Relaxed point defects in YScN2 (R-3m)

Each is one defect in a periodic cell, named by the atoms that it adds and removes. Nearby atoms may have rearranged, and its site needn't be the most stable one. Unless it was free, the lattice is the bulk crystal's, which may come from another functional.

One interstitial H atom (HN30Sc15Y15, charge +1), loosely relaxed in r2SCAN:
61
Lattice="-3.326 -7.6812 5.4293 -8.3151 0.9601 5.4293 -8.3151 -0.9601 -5.4293" pbc="T T T"
Y -8.315 -0.962 -5.389
Sc -10.122 -2.003 -2.739
Sc -6.515 -1.996 -2.733
H -8.323 -0.972 -2.431
N -9.99 -3.838 -1.433
N -11.651 -0.977 -1.438
N -8.308 -0.955 -1.407
N -4.978 -0.971 -1.443
Y -9.975 -5.768 -0.013
Y -11.647 -2.885 0.003
Y -8.312 -2.908 0.012
Y -4.981 -2.884 0.01
N -13.307 -7.686 1.45
N -9.976 -7.681 1.444
N -14.971 -4.805 1.432
N -11.644 -4.799 1.439
N -8.311 -4.797 1.422
N -4.987 -4.798 1.436
N -13.303 -1.923 1.441
N -9.971 -1.917 1.415
N -6.659 -1.913 1.416
N -3.329 -1.921 1.443
N -16.633 -1.917 1.452
Sc -14.961 -6.722 2.706
Sc -8.32 -6.723 2.708
Sc -11.634 -6.569 2.694
Sc -3.343 -3.876 2.722
Sc -16.629 -3.836 2.704
Sc -13.304 -3.843 2.72
Sc -9.956 -3.815 2.721
Sc -6.652 -3.848 2.716
Sc -11.607 -0.958 2.722
Sc -5.022 -0.959 2.72
Sc -8.309 -0.946 2.711
N -16.63 -5.762 3.997
N -13.29 -5.75 3.987
N -9.984 -5.753 3.983
N -6.65 -5.766 3.992
N -3.325 -5.763 3.995
N -14.946 -2.875 3.99
N -11.626 -2.873 3.996
N -8.317 -2.881 3.993
N -5.001 -2.887 3.999
N -9.976 0 3.992
N -6.65 -0.004 3.994
Y -16.631 -7.675 5.416
Y -13.328 -7.665 5.44
Y -9.95 -7.666 5.444
Y -6.651 -7.677 5.418
Y -14.965 -4.803 5.428
Y -11.636 -4.791 5.443
Y -8.313 -4.797 5.431
Y -4.996 -4.805 5.42
Y -9.971 -1.924 5.423
Y -6.658 -1.927 5.418
N -14.962 -6.72 6.85
N -11.641 -6.734 6.845
N -8.318 -6.722 6.851
N -9.978 -3.842 6.866
Sc -9.978 -5.758 8.149
Sc -13.303 -5.767 8.151

One interstitial H atom (HN30Sc15Y15, charge -1), relaxed in r2SCAN:
61
Lattice="-3.326 -7.6812 5.4293 -8.3151 0.9601 5.4293 -8.3151 -0.9601 -5.4293" pbc="T T T"
Sc -9.991 -1.91 -2.73
Sc -6.659 -1.942 -2.727
N -11.645 -0.956 -1.576
N -9.986 -3.834 -1.428
N -8.334 -0.957 -1.429
N -4.987 -0.955 -1.444
Y -13.298 -5.754 0.002
Y -9.98 -5.759 0.001
Y -8.309 -2.884 0.003
Y -4.984 -2.875 -0.013
Y -11.643 -2.846 0.01
Y -13.278 -0.017 0.007
Y -10.011 -0.016 0.013
H -11.641 -0.96 0.744
N -13.296 -7.673 1.409
N -9.971 -7.682 1.433
N -14.981 -4.811 1.436
N -11.644 -4.794 1.425
N -8.317 -4.801 1.429
N -4.977 -4.777 1.435
N -16.647 -1.919 1.424
N -6.636 -1.921 1.424
N -3.32 -1.926 1.407
N -13.44 -2.002 1.486
N -9.848 -1.984 1.498
Sc -14.965 -6.734 2.705
Sc -11.644 -6.721 2.72
Sc -8.303 -6.713 2.703
Sc -16.64 -3.852 2.711
Sc -13.329 -3.828 2.704
Sc -9.962 -3.831 2.709
Sc -6.636 -3.828 2.718
Sc -3.326 -3.835 2.712
Sc -11.637 -0.961 2.666
Sc -8.315 -0.975 2.702
Sc -4.977 -0.946 2.703
N -16.63 -5.763 3.998
N -13.306 -5.777 4.006
N -9.988 -5.762 4.004
N -3.312 -5.751 4
N -6.645 -5.742 4.013
N -14.972 -2.882 4.003
N -11.637 -2.879 3.989
N -8.306 -2.894 4.007
N -4.983 -2.874 3.995
N -9.971 0.003 3.995
N -6.633 0.007 4
Y -9.986 -7.681 5.419
Y -6.651 -7.681 5.408
Y -14.97 -4.793 5.432
Y -11.647 -4.806 5.419
Y -8.315 -4.803 5.425
Y -9.983 -1.918 5.418
Y -6.66 -1.922 5.427
N -8.33 -6.722 6.839
N -11.646 -6.72 6.857
N -14.955 -6.566 6.924
N -9.978 -3.838 6.865
Sc -13.318 -5.751 8.133
Sc -9.979 -5.763 8.144
Y -11.634 -6.719 10.848

One interstitial H atom (HN30Sc15Y15, atomic moments summing to 0.7 μB), loosely relaxed in r2SCAN:
61
Lattice="-3.326 -7.6812 5.4293 -8.3151 0.9601 5.4293 -8.3151 -0.9601 -5.4293" pbc="T T T"
Sc -9.978 -1.917 -2.722
Sc -6.663 -1.927 -2.72
N -11.643 -0.958 -1.514
N -9.982 -3.838 -1.432
N -8.321 -0.956 -1.432
N -4.981 -0.96 -1.444
Y -9.978 -5.759 -0.002
Y -11.641 -2.873 -0.006
Y -8.309 -2.884 -0.01
Y -4.985 -2.874 -0.001
Y -13.3 -0.001 -0.007
Y -9.985 -0.002 -0.002
H -11.643 -0.953 0.8
N -13.303 -7.677 1.421
N -9.976 -7.683 1.429
N -14.975 -4.803 1.43
N -11.646 -4.797 1.424
N -8.315 -4.799 1.429
N -4.986 -4.787 1.429
N -16.637 -1.918 1.423
N -6.646 -1.921 1.425
N -3.323 -1.918 1.423
N -13.385 -1.969 1.457
N -9.899 -1.963 1.465
Sc -14.965 -6.72 2.708
Sc -11.641 -6.719 2.709
Sc -8.315 -6.712 2.708
Sc -16.63 -3.845 2.711
Sc -13.318 -3.841 2.708
Sc -9.971 -3.845 2.709
Sc -6.648 -3.836 2.715
Sc -3.327 -3.839 2.706
Sc -11.64 -0.964 2.727
Sc -8.311 -0.966 2.707
Sc -4.988 -0.956 2.707
N -16.63 -5.762 3.994
N -13.301 -5.768 4.001
N -9.984 -5.761 3.997
N -6.65 -5.756 3.998
N -3.318 -5.754 3.992
N -14.962 -2.878 3.996
N -11.639 -2.873 3.988
N -8.316 -2.887 3.998
N -4.983 -2.879 3.995
N -9.981 -0.002 3.988
N -6.644 0.006 3.998
Y -9.976 -7.681 5.424
Y -6.652 -7.676 5.423
Y -3.328 -7.675 5.42
Y -14.97 -4.791 5.42
Y -11.641 -4.798 5.424
Y -8.313 -4.806 5.423
Y -4.989 -4.801 5.425
Y -9.982 -1.917 5.429
Y -6.661 -1.927 5.415
N -11.645 -6.722 6.855
N -8.32 -6.723 6.852
N -14.963 -6.622 6.89
N -9.974 -3.837 6.862
Sc -13.306 -5.751 8.138
Sc -9.981 -5.76 8.138
